Relaxed crystal structures

TlAg2GaSe4 (I-4), relaxed in r2SCAN:
{"group": "I-4", "cell": {"a": 6.088, "c": 11.673}, "sites": [["Tl", "2a", 0, 0, 0], ["Ag", "2b", 0, 0, 0.5], ["Ag", "2c", 0, 0.5, 0.25], ["Ga", "2d", 0, 0.5, 0.75], ["Se", "8g", 0.2297, 0.2626, 0.634]]}
